Relaxed point defects in Zr7NaLaO16 (R3)

Each is one defect in a periodic cell, named by the atoms that it adds and removes. Nearby atoms may have rearranged, and its site needn't be the most stable one. Unless it was free, the lattice is the bulk crystal's, which may come from another functional.

One interstitial He atom (HeLaNaO16Zr7), relaxed in r2SCAN with the lattice free:
26
Lattice="-3.1873 -5.5519 -0.0088 -6.4081 0.0194 -0.0062 15.9837 9.2116 -8.8893" pbc="T T T"
O 8.159 3.801 -7.767
He 10.995 7.135 -7.756
O 8.711 7.559 -7.803
O 11.795 4.983 -7.705
O 3.179 1.798 -6.378
O 9.587 5.503 -6.305
Zr 5.181 1.586 -5.846
Zr 8.775 3.636 -5.818
Zr 5.197 5.703 -5.81
O 7.355 2.124 -5.246
O 4.56 3.565 -5.234
O 7.225 5.265 -5.231
O -0.856 -1.657 -3.646
O 1.799 0.025 -3.646
O -0.99 1.501 -3.636
Zr 1.199 -2.104 -3.053
Zr -2.396 -0.053 -3.068
Zr 1.137 2.038 -3.067
O -3.211 -1.883 -2.553
O 3.174 1.796 -2.505
O -2.289 -4.053 -1.111
O -5.571 -1.594 -1.127
O -1.81 0.018 -1.112
Na -3.09 -1.871 -0.052
La -6.428 -3.755 -0.01
Zr -0.027 -0.04 0
